Relaxed structures from a DFT study of Li on Ag's site at the intrinsic stacking fault on (111) in Ag (Fm-3m)

They can include metastable forms, forms that only their symmetry keeps from distorting, and reference structures, such as a clean host or a free molecule. Many lattices were held, and may come from another functional. Learned potentials proposed many of the starting structures, and made any amorphous part.

A periodic cell with the fault and a point defect at one site (131 Ag and 1 Li atoms), relaxed in r2SCAN:
132
Lattice="8.7106 -5.0291 0 0 10.0582 0 0 0 26.1051" pbc="T T T"
Ag 5.807 -3.353 2.362
Ag 1.452 -0.838 2.363
Ag 4.355 -0.838 2.362
Ag 7.26 -0.838 2.362
Ag 0 1.676 2.363
Ag 2.904 1.676 2.363
Ag 5.807 1.676 2.362
Ag 1.452 4.191 2.362
Ag 4.355 4.191 2.362
Ag 7.259 4.191 2.362
Ag 0 6.706 2.362
Ag 2.904 6.706 2.362
Ag 7.259 -4.191 4.736
Ag 2.904 -1.676 4.736
Ag 5.806 -1.676 4.733
Ag 1.452 0.838 4.737
Ag 4.355 0.838 4.736
Ag 7.259 0.838 4.735
Ag 0 3.353 4.736
Ag 2.903 3.353 4.736
Ag 5.808 3.353 4.733
Ag 1.452 5.866 4.733
Ag 4.355 5.867 4.735
Ag 0 8.382 4.736
Ag 4.355 -2.514 7.109
Ag 7.258 -2.514 7.105
Ag 0.001 0.001 7.112
Ag 2.903 0.001 7.112
Ag 5.806 -0.001 7.109
Ag 1.452 2.513 7.112
Ag 4.356 2.515 7.105
Ag 7.259 2.515 7.109
Ag 0.001 5.029 7.109
Ag 2.903 5.029 7.109
Ag 5.808 5.029 7.109
Ag 1.452 7.543 7.105
Ag 5.808 -3.351 9.478
Ag 1.452 -0.828 9.494
Ag 4.347 -0.834 9.485
Ag 7.257 -0.84 9.478
Ag 0.009 1.671 9.494
Ag 2.895 1.671 9.494
Ag 5.807 1.678 9.478
Ag 1.452 4.182 9.485
Ag 4.357 4.189 9.478
Ag 7.267 4.196 9.485
Ag 0.002 6.705 9.478
Ag 2.902 6.705 9.478
Ag 7.259 0.838 11.85
Ag 4.355 5.867 11.85
Ag 7.277 -4.189 11.85
Ag 2.893 -1.662 11.85
Ag 5.806 -1.676 11.85
Li 1.452 0.838 11.851
Ag 4.337 0.84 11.85
Ag 0.007 3.336 11.85
Ag 2.896 3.336 11.85
Ag 5.808 3.353 11.85
Ag 1.452 5.866 11.85
Ag 0.011 8.397 11.85
Ag 5.807 -3.351 14.226
Ag 1.452 -0.83 14.211
Ag 4.347 -0.833 14.221
Ag 7.257 -0.839 14.226
Ag 0.007 1.672 14.211
Ag 2.896 1.672 14.211
Ag 5.807 1.678 14.226
Ag 1.452 4.181 14.221
Ag 4.357 4.19 14.226
Ag 7.268 4.196 14.221
Ag 0.002 6.705 14.226
Ag 2.902 6.705 14.226
Ag 7.258 -4.191 16.602
Ag 2.904 -1.677 16.602
Ag 5.806 -1.675 16.598
Ag 1.452 0.838 16.594
Ag 4.356 0.838 16.602
Ag 7.259 0.838 16.6
Ag -0.001 3.353 16.602
Ag 2.904 3.353 16.602
Ag 5.809 3.354 16.598
Ag 1.452 5.865 16.598
Ag 4.355 5.867 16.6
Ag 0 8.381 16.602
Ag 4.356 -2.515 18.974
Ag 7.258 -2.514 18.973
Ag 0.001 0.001 18.972
Ag 2.903 0.001 18.972
Ag 5.807 0 18.974
Ag 1.452 2.513 18.972
Ag 4.356 2.515 18.973
Ag 7.258 2.514 18.974
Ag 0 5.03 18.974
Ag 2.904 5.03 18.974
Ag 5.807 5.029 18.974
Ag 1.452 7.543 18.973
Ag 5.807 -3.353 21.347
Ag 1.452 -0.838 21.346
Ag 4.355 -0.838 21.346
Ag 7.259 -0.838 21.347
Ag 0 1.676 21.346
Ag 2.904 1.676 21.346
Ag 5.807 1.676 21.347
Ag 1.452 4.19 21.346
Ag 4.355 4.191 21.347
Ag 7.259 4.191 21.346
Ag 0 6.706 21.347
Ag 2.904 6.706 21.347
Ag 7.259 -4.191 23.72
Ag 2.904 -1.676 23.72
Ag 5.807 -1.676 23.72
Ag 1.452 0.838 23.719
Ag 4.356 0.838 23.72
Ag 7.259 0.838 23.72
Ag 0 3.353 23.72
Ag 2.903 3.353 23.72
Ag 5.807 3.353 23.72
Ag 1.452 5.867 23.72
Ag 4.355 5.867 23.72
Ag 0 8.382 23.72
Ag 4.355 -2.514 26.093
Ag 7.259 -2.515 26.093
Ag 0.001 0 26.094
Ag 2.903 0 26.094
Ag 5.807 0 26.093
Ag 1.452 2.514 26.094
Ag 4.355 2.514 26.093
Ag 7.259 2.515 26.093
Ag 0 5.029 26.093
Ag 2.903 5.029 26.093
Ag 5.807 5.029 26.093
Ag 1.452 7.544 26.093

A periodic cell with the fault and a point defect at one site (131 Ag and 1 Li atoms), relaxed in r2SCAN:
132
Lattice="8.7106 -5.0291 0 0 10.0582 0 0 0 26.1051" pbc="T T T"
Ag 5.807 -3.353 2.36
Ag 1.451 -0.838 2.361
Ag 4.356 -0.838 2.361
Ag 7.258 -0.838 2.358
Ag 0 1.676 2.361
Ag 2.904 1.676 2.362
Ag 5.807 1.676 2.361
Ag 1.452 4.191 2.361
Ag 4.355 4.191 2.361
Ag 7.26 4.191 2.358
Ag 0 6.705 2.36
Ag 2.904 6.705 2.358
Ag 7.259 -4.191 4.733
Ag 5.807 -1.676 4.733
Ag 8.709 -1.676 4.73
Ag 1.453 0.839 4.735
Ag 4.354 0.839 4.735
Ag 7.259 0.838 4.733
Ag 2.904 3.352 4.735
Ag 5.808 3.353 4.73
Ag 1.452 5.867 4.733
Ag 4.355 5.867 4.733
Ag 0 8.382 4.733
Ag 2.904 8.38 4.73
Ag 4.354 -2.514 7.105
Ag 7.26 -2.513 7.105
Ag 0.006 0.004 7.109
Ag 2.904 0.009 7.117
Ag 5.801 0.004 7.109
Ag 1.46 2.51 7.117
Ag 4.347 2.51 7.117
Ag 7.258 2.516 7.105
Ag -0.001 5.027 7.105
Ag 2.904 5.022 7.109
Ag 5.808 5.027 7.105
Ag 1.453 7.544 7.105
Ag 5.807 -3.353 9.474
Ag 1.46 -0.824 9.474
Ag 4.347 -0.824 9.474
Ag 7.259 -0.838 9.474
Ag 0.017 1.676 9.474
Li 2.904 1.676 9.481
Ag 5.79 1.676 9.474
Ag 1.46 4.176 9.474
Ag 4.347 4.176 9.474
Ag 7.259 4.191 9.474
Ag 0 6.705 9.474
Ag 2.904 6.706 9.474
Ag 7.26 -4.192 11.847
Ag 2.904 -1.668 11.845
Ag 5.808 -1.675 11.847
Ag 1.458 0.842 11.837
Ag 4.349 0.842 11.837
Ag 7.258 0.837 11.847
Ag 0.007 3.349 11.845
Ag 2.904 3.346 11.837
Ag 5.8 3.349 11.845
Ag 1.453 5.867 11.847
Ag 4.354 5.867 11.847
Ag -0.001 8.383 11.847
Ag 5.807 -3.353 14.227
Ag 8.71 -3.352 14.231
Ag 4.356 -0.839 14.231
Ag 7.259 -0.838 14.226
Ag 2.904 1.676 14.224
Ag 5.808 1.677 14.231
Ag 1.451 4.192 14.231
Ag 4.356 4.192 14.231
Ag 7.259 4.191 14.226
Ag 0 6.705 14.227
Ag 2.904 6.706 14.226
Ag 1.452 9.219 14.231
Ag 7.258 -4.191 16.605
Ag 2.904 -1.677 16.606
Ag 5.808 -1.677 16.605
Ag 1.452 0.839 16.604
Ag 4.355 0.839 16.604
Ag 7.259 0.838 16.605
Ag -0.001 3.353 16.606
Ag 2.904 3.352 16.604
Ag 5.808 3.353 16.606
Ag 1.452 5.868 16.605
Ag 4.355 5.868 16.605
Ag 0 8.382 16.605
Ag 4.356 -2.514 18.978
Ag 7.259 -2.515 18.978
Ag 0 0 18.977
Ag 2.904 0 18.978
Ag 5.807 0 18.977
Ag 1.452 2.514 18.978
Ag 4.355 2.514 18.978
Ag 7.259 2.514 18.978
Ag 0 5.029 18.978
Ag 2.904 5.029 18.977
Ag 5.807 5.029 18.978
Ag 1.451 7.544 18.978
Ag 5.807 -3.353 21.35
Ag 1.451 -0.838 21.35
Ag 4.356 -0.838 21.35
Ag 7.259 -0.838 21.349
Ag 0 1.676 21.35
Ag 2.904 1.676 21.349
Ag 5.807 1.676 21.35
Ag 1.452 4.191 21.35
Ag 4.355 4.191 21.35
Ag 7.259 4.191 21.349
Ag 0 6.705 21.35
Ag 2.904 6.706 21.349
Ag 7.259 -4.191 23.721
Ag 2.904 -1.676 23.721
Ag 5.807 -1.677 23.721
Ag 1.452 0.838 23.721
Ag 4.355 0.838 23.721
Ag 7.259 0.838 23.721
Ag 0 3.353 23.721
Ag 2.904 3.352 23.721
Ag 5.807 3.353 23.721
Ag 1.452 5.867 23.721
Ag 4.355 5.867 23.721
Ag 0 8.382 23.721
Ag 4.356 -2.514 26.093
Ag 7.259 -2.515 26.093
Ag 0 0 26.093
Ag 2.904 0 26.094
Ag 5.807 0 26.093
Ag 1.452 2.515 26.094
Ag 4.355 2.515 26.094
Ag 7.259 2.514 26.093
Ag 0 5.029 26.093
Ag 2.904 5.029 26.093
Ag 5.807 5.029 26.093
Ag 1.452 7.544 26.093

A periodic cell with the fault and a point defect at one site (131 Ag and 1 Li atoms), relaxed in r2SCAN:
132
Lattice="8.7106 -5.0291 0 0 10.0582 0 0 0 26.1051" pbc="T T T"
Ag 5.806 -3.352 2.358
Ag 1.451 -0.838 2.363
Ag 4.355 -0.839 2.362
Ag 7.259 -0.838 2.362
Ag 0 1.675 2.363
Ag 2.905 1.677 2.358
Ag 5.807 1.677 2.362
Ag 1.451 4.191 2.362
Ag 4.356 4.19 2.362
Ag 7.26 4.191 2.363
Ag 0 6.704 2.358
Ag 2.904 6.706 2.362
Ag 7.267 -4.196 4.745
Ag 2.897 -1.673 4.738
Ag 5.807 -1.678 4.734
Ag 1.444 0.834 4.745
Ag 4.354 0.839 4.734
Ag 7.261 0.838 4.734
Ag 0 3.345 4.738
Ag 2.904 3.351 4.734
Ag 5.814 3.356 4.738
Ag 1.45 5.868 4.734
Ag 4.356 5.869 4.734
Ag 0 8.391 4.745
Ag 4.355 -2.515 7.103
Ag 7.267 -2.529 7.103
Li 0 0 7.102
Ag 2.886 0 7.103
Ag 5.807 0 7.103
Ag 1.443 2.5 7.103
Ag 4.355 2.515 7.103
Ag 7.267 2.529 7.103
Ag 0 5.029 7.103
Ag 2.904 5.029 7.103
Ag 5.824 5.029 7.103
Ag 1.443 7.558 7.103
Ag 5.814 -3.356 9.468
Ag 1.444 -0.834 9.461
Ag 4.354 -0.84 9.473
Ag 7.261 -0.838 9.473
Ag 0 1.667 9.461
Ag 2.897 1.673 9.468
Ag 5.806 1.678 9.473
Ag 1.45 4.191 9.473
Ag 4.356 4.189 9.473
Ag 7.267 4.195 9.461
Ag 0 6.713 9.468
Ag 2.904 6.707 9.473
Ag 7.26 -4.192 11.847
Ag 5.807 -1.677 11.848
Ag 1.451 0.838 11.847
Ag 4.355 0.838 11.848
Ag 7.259 0.839 11.848
Ag 2.903 3.352 11.848
Ag 1.451 5.868 11.848
Ag 4.356 5.867 11.848
Ag 0 8.383 11.847
Ag 2.905 -1.677 11.852
Ag 0 3.355 11.852
Ag 5.805 3.352 11.852
Ag 5.807 -3.353 14.229
Ag 1.452 -0.838 14.229
Ag 4.356 -0.838 14.23
Ag 7.258 -0.838 14.23
Ag 0 1.676 14.229
Ag 2.904 1.676 14.229
Ag 5.807 1.676 14.23
Ag 1.453 4.191 14.23
Ag 4.355 4.191 14.23
Ag 7.259 4.191 14.229
Ag 0 6.705 14.229
Ag 2.903 6.705 14.23
Ag 7.259 -4.191 16.605
Ag 2.903 -1.676 16.605
Ag 5.807 -1.676 16.606
Ag 1.452 0.838 16.605
Ag 4.355 0.838 16.606
Ag 7.259 0.838 16.606
Ag 0 3.353 16.605
Ag 2.903 3.353 16.606
Ag 5.807 3.353 16.605
Ag 1.452 5.867 16.606
Ag 4.355 5.867 16.606
Ag 0 8.382 16.605
Ag 4.355 -2.515 18.977
Ag 7.259 -2.514 18.978
Ag 0 0 18.977
Ag 2.904 0 18.978
Ag 5.807 0 18.978
Ag 1.452 2.515 18.978
Ag 4.355 2.514 18.977
Ag 7.259 2.515 18.978
Ag 0 5.029 18.977
Ag 2.904 5.029 18.978
Ag 5.807 5.029 18.978
Ag 1.452 7.544 18.978
Ag 5.807 -3.353 21.349
Ag 1.451 -0.838 21.349
Ag 4.355 -0.838 21.349
Ag 7.259 -0.838 21.349
Ag 0 1.676 21.349
Ag 2.903 1.676 21.349
Ag 5.807 1.676 21.349
Ag 1.452 4.191 21.349
Ag 4.355 4.191 21.349
Ag 7.259 4.191 21.349
Ag 0 6.706 21.349
Ag 2.904 6.705 21.349
Ag 7.259 -4.191 23.722
Ag 2.903 -1.676 23.72
Ag 5.808 -1.676 23.721
Ag 1.452 0.838 23.722
Ag 4.355 0.838 23.721
Ag 7.259 0.839 23.721
Ag 0 3.353 23.72
Ag 2.903 3.353 23.721
Ag 5.807 3.353 23.72
Ag 1.452 5.868 23.721
Ag 4.356 5.867 23.721
Ag 0 8.382 23.722
Ag 4.355 -2.514 26.091
Ag 7.259 -2.514 26.095
Ag 0 0 26.095
Ag 2.904 0 26.095
Ag 5.807 0 26.094
Ag 1.452 2.515 26.095
Ag 4.356 2.515 26.091
Ag 7.259 2.515 26.095
Ag 0 5.028 26.091
Ag 2.904 5.029 26.094
Ag 5.807 5.029 26.095
Ag 1.452 7.544 26.095

A periodic cell with the fault and a point defect at one site (131 Ag and 1 Li atoms), relaxed in r2SCAN:
132
Lattice="8.7106 -5.0291 0 0 10.0582 0 0 0 26.1051" pbc="T T T"
Ag 2.904 0.01 0.003
Ag 1.46 2.51 0.003
Ag 4.347 2.51 0.003
Ag 5.807 -3.353 2.36
Ag 1.46 -0.823 2.36
Ag 4.347 -0.823 2.36
Ag 7.259 -0.838 2.36
Ag 0.017 1.676 2.36
Li 2.904 1.676 2.364
Ag 5.79 1.676 2.36
Ag 1.461 4.176 2.36
Ag 4.347 4.176 2.36
Ag 7.259 4.191 2.36
Ag 0 6.705 2.36
Ag 2.904 6.706 2.36
Ag 7.26 -4.192 4.729
Ag 2.904 -1.669 4.724
Ag 5.808 -1.675 4.729
Ag 1.46 0.843 4.718
Ag 4.347 0.843 4.718
Ag 7.258 0.837 4.729
Ag 0.007 3.349 4.724
Ag 2.904 3.344 4.718
Ag 5.8 3.349 4.724
Ag 1.454 5.867 4.729
Ag 4.354 5.867 4.729
Ag -0.001 8.383 4.729
Ag 4.355 -2.514 7.099
Ag 7.259 -2.514 7.099
Ag 2.904 0.001 7.099
Ag 5.809 -0.001 7.104
Ag 1.453 2.514 7.099
Ag 4.354 2.514 7.099
Ag 7.259 2.515 7.099
Ag 0 5.029 7.099
Ag 2.904 5.031 7.104
Ag 5.807 5.029 7.099
Ag 8.709 5.028 7.104
Ag 1.452 7.544 7.099
Ag 5.807 -3.353 9.473
Ag 1.452 -0.838 9.472
Ag 4.355 -0.838 9.472
Ag 7.26 -0.839 9.475
Ag 0 1.677 9.472
Ag 2.904 1.676 9.472
Ag 5.807 1.677 9.472
Ag 1.451 4.191 9.472
Ag 4.356 4.191 9.472
Ag 7.258 4.19 9.475
Ag 0 6.705 9.473
Ag 2.904 6.707 9.475
Ag 7.259 -4.19 11.849
Ag 2.904 -1.676 11.85
Ag 5.807 -1.676 11.849
Ag 1.452 0.838 11.848
Ag 4.355 0.838 11.848
Ag 7.259 0.839 11.849
Ag 0 3.353 11.85
Ag 2.904 3.353 11.848
Ag 5.807 3.353 11.85
Ag 1.451 5.867 11.849
Ag 4.356 5.867 11.849
Ag 0 8.382 11.849
Ag 5.807 -3.353 14.23
Ag 1.451 -0.838 14.23
Ag 4.356 -0.838 14.23
Ag 7.259 -0.838 14.23
Ag 0 1.676 14.23
Ag 2.904 1.676 14.229
Ag 5.807 1.676 14.23
Ag 1.452 4.191 14.23
Ag 4.355 4.191 14.23
Ag 7.259 4.191 14.23
Ag 0 6.705 14.23
Ag 2.904 6.706 14.23
Ag 7.259 -4.191 16.606
Ag 2.904 -1.676 16.606
Ag 5.807 -1.676 16.606
Ag 1.452 0.839 16.606
Ag 4.355 0.839 16.606
Ag 7.259 0.838 16.606
Ag 0 3.353 16.606
Ag 2.904 3.352 16.606
Ag 5.807 3.353 16.606
Ag 1.452 5.867 16.606
Ag 4.355 5.867 16.606
Ag 0 8.382 16.606
Ag 4.356 -2.514 18.978
Ag 7.259 -2.515 18.978
Ag 0 0 18.978
Ag 2.904 0 18.979
Ag 5.807 0 18.978
Ag 1.452 2.515 18.979
Ag 4.355 2.515 18.979
Ag 7.259 2.514 18.978
Ag 0 5.029 18.978
Ag 2.904 5.029 18.978
Ag 5.807 5.029 18.978
Ag 1.452 7.544 18.978
Ag 7.258 -0.838 21.349
Ag 7.26 4.191 21.349
Ag 2.904 6.704 21.349
Ag 5.807 -3.353 21.351
Ag 1.451 -0.838 21.352
Ag 4.356 -0.838 21.352
Ag 0 1.676 21.352
Ag 2.904 1.676 21.352
Ag 5.807 1.676 21.352
Ag 1.452 4.191 21.352
Ag 4.355 4.191 21.352
Ag 0 6.705 21.351
Ag 7.259 -4.191 23.724
Ag 5.807 -1.676 23.724
Ag 8.709 -1.676 23.72
Ag 1.453 0.839 23.726
Ag 4.354 0.839 23.726
Ag 7.258 0.838 23.724
Ag 2.904 3.352 23.726
Ag 5.808 3.353 23.72
Ag 1.452 5.867 23.724
Ag 4.355 5.867 23.724
Ag 0 8.382 23.724
Ag 2.904 8.38 23.72
Ag 4.354 -2.514 26.096
Ag 7.26 -2.513 26.096
Ag 0.007 0.004 26.1
Ag 5.801 0.004 26.1
Ag 7.258 2.516 26.096
Ag -0.001 5.027 26.096
Ag 2.904 5.022 26.1
Ag 5.808 5.027 26.096
Ag 1.453 7.544 26.096

A periodic cell with the fault and a point defect at one site (131 Ag and 1 Li atoms), relaxed in r2SCAN:
132
Lattice="8.7106 -5.0291 0 0 10.0582 0 0 0 26.1051" pbc="T T T"
Ag 1.444 -0.834 2.345
Ag 0 1.667 2.345
Ag 7.267 4.196 2.345
Ag 5.814 -3.357 2.352
Ag 4.354 -0.84 2.357
Ag 7.261 -0.838 2.357
Ag 2.897 1.673 2.352
Ag 5.806 1.678 2.357
Ag 1.45 4.191 2.357
Ag 4.356 4.189 2.357
Ag 0 6.713 2.352
Ag 2.904 6.707 2.357
Ag 7.26 -4.191 4.727
Ag 2.905 -1.677 4.732
Ag 5.807 -1.677 4.728
Ag 1.451 0.838 4.727
Ag 4.355 0.839 4.728
Ag 7.259 0.838 4.728
Ag 0 3.354 4.732
Ag 2.904 3.352 4.728
Ag 5.806 3.352 4.732
Ag 1.451 5.867 4.728
Ag 4.356 5.868 4.728
Ag 0 8.383 4.727
Ag 4.356 -2.515 7.103
Ag 7.259 -2.515 7.101
Ag 0 0 7.1
Ag 2.904 0 7.101
Ag 5.807 0 7.101
Ag 1.452 2.514 7.101
Ag 4.354 2.514 7.103
Ag 7.259 2.514 7.101
Ag 0 5.03 7.103
Ag 2.904 5.029 7.101
Ag 5.807 5.029 7.101
Ag 1.452 7.543 7.101
Ag 5.807 -3.353 9.474
Ag 1.452 -0.838 9.473
Ag 4.355 -0.838 9.474
Ag 7.259 -0.839 9.474
Ag 0 1.676 9.473
Ag 2.904 1.676 9.474
Ag 5.808 1.676 9.474
Ag 1.452 4.191 9.474
Ag 4.356 4.191 9.474
Ag 7.259 4.191 9.473
Ag 0 6.706 9.474
Ag 2.903 6.705 9.474
Ag 7.259 -4.191 11.85
Ag 1.451 0.838 11.85
Ag 0 8.382 11.85
Ag 2.903 -1.676 11.85
Ag 5.807 -1.676 11.85
Ag 4.355 0.838 11.85
Ag 7.259 0.838 11.85
Ag 0 3.353 11.85
Ag 2.904 3.353 11.85
Ag 5.807 3.353 11.85
Ag 1.452 5.867 11.85
Ag 4.355 5.867 11.85
Ag 5.807 -3.353 14.23
Ag 1.451 -0.838 14.231
Ag 4.355 -0.838 14.231
Ag 7.259 -0.838 14.231
Ag 0 1.676 14.231
Ag 2.903 1.676 14.23
Ag 5.807 1.676 14.231
Ag 1.452 4.191 14.231
Ag 4.355 4.191 14.231
Ag 7.259 4.191 14.231
Ag 0 6.706 14.23
Ag 2.904 6.705 14.231
Ag 7.259 -4.191 16.608
Ag 2.904 -1.676 16.606
Ag 5.808 -1.676 16.607
Ag 1.452 0.838 16.608
Ag 4.355 0.838 16.607
Ag 7.259 0.839 16.607
Ag 0 3.353 16.606
Ag 2.903 3.353 16.607
Ag 5.807 3.353 16.606
Ag 1.452 5.868 16.607
Ag 4.356 5.867 16.607
Ag 0 8.382 16.608
Ag 4.354 -2.514 18.977
Ag 7.259 -2.514 18.98
Ag 0 0 18.98
Ag 2.904 0 18.98
Ag 5.807 0 18.979
Ag 1.452 2.515 18.98
Ag 4.356 2.515 18.977
Ag 7.259 2.515 18.98
Ag 0 5.028 18.977
Ag 2.904 5.029 18.979
Ag 5.807 5.029 18.98
Ag 1.452 7.544 18.98
Ag 5.806 -3.352 21.349
Ag 2.905 1.677 21.349
Ag 0 6.704 21.349
Ag 1.451 -0.838 21.354
Ag 4.355 -0.839 21.353
Ag 7.259 -0.838 21.353
Ag 0 1.675 21.354
Ag 5.807 1.677 21.353
Ag 1.451 4.191 21.353
Ag 4.356 4.19 21.353
Ag 7.26 4.191 21.354
Ag 2.904 6.706 21.353
Ag 7.267 -4.196 23.735
Ag 2.897 -1.673 23.728
Ag 5.806 -1.678 23.724
Ag 1.444 0.834 23.735
Ag 4.354 0.84 23.724
Ag 7.261 0.838 23.724
Ag 0 3.345 23.728
Ag 2.904 3.351 23.724
Ag 5.814 3.357 23.728
Ag 1.45 5.867 23.724
Ag 4.356 5.869 23.724
Ag 0 8.391 23.735
Ag 4.355 -2.515 26.093
Ag 7.268 -2.53 26.093
Li 0 0 26.093
Ag 2.886 0 26.093
Ag 5.807 0 26.093
Ag 1.443 2.499 26.093
Ag 4.355 2.515 26.093
Ag 7.268 2.53 26.093
Ag 0 5.029 26.093
Ag 2.904 5.029 26.093
Ag 5.824 5.029 26.093
Ag 1.443 7.559 26.093
